Relaxed surfaces of AgIrF6 (R-3)

Miller indices refer to the conventional cell with roughly a = 5.4 Å, c = 15.0 Å. A slab's termination, or an adsorbate's site, needn't be the most stable one. Unless it was free, the lattice is the bulk crystal's, which may come from another functional.

A (01-12) slab (6 Ag, 36 F and 6 Ir atoms), relaxed in r2SCAN:
48
Lattice="5.8437 0 0 -0.1869 10.3966 0 0 0 25.3712" pbc="T T F"
F 0.111 4.732 7.124
F 0.019 9.926 7.125
F 2.166 1.076 8.105
F 2.074 6.276 8.108
F 5.393 1.877 8.215
F 5.301 7.079 8.219
Ir 0.525 0.319 8.758
Ir 0.432 5.519 8.759
Ag 3.402 2.883 8.89
Ag 3.309 8.081 8.894
F 1.412 3.971 9.333
F 1.319 9.171 9.337
F 4.636 4.775 9.425
F 4.543 9.972 9.426
F 0.864 1.117 10.423
F 0.772 6.312 10.426
F 3.859 1.868 11.072
F 3.767 7.063 11.073
F 5.73 3.548 12.013
F 3.085 4.249 11.993
F 5.636 8.745 12.013
F 2.991 9.446 11.99
Ag 1.231 0.182 12.684
Ir 4.106 2.781 12.686
Ag 1.137 5.379 12.687
Ir 4.012 7.979 12.686
F 5.127 1.312 13.378
F 2.481 2.014 13.358
F 5.033 6.512 13.381
F 2.388 7.212 13.358
F 4.352 3.693 14.299
F 4.258 8.895 14.299
F 1.504 4.444 14.948
F 1.408 9.646 14.945
F 3.575 0.787 15.946
F 3.482 5.986 15.945
F 0.956 1.59 16.038
F 0.862 6.787 16.035
Ag 4.81 2.678 16.481
Ag 4.716 7.877 16.477
Ir 1.936 0.043 16.613
Ir 1.843 5.242 16.613
F 2.818 3.684 17.157
F 2.723 8.879 17.152
F 0.201 4.485 17.266
F 0.107 9.682 17.264
F 2.256 0.829 18.247
F 2.162 6.032 18.246
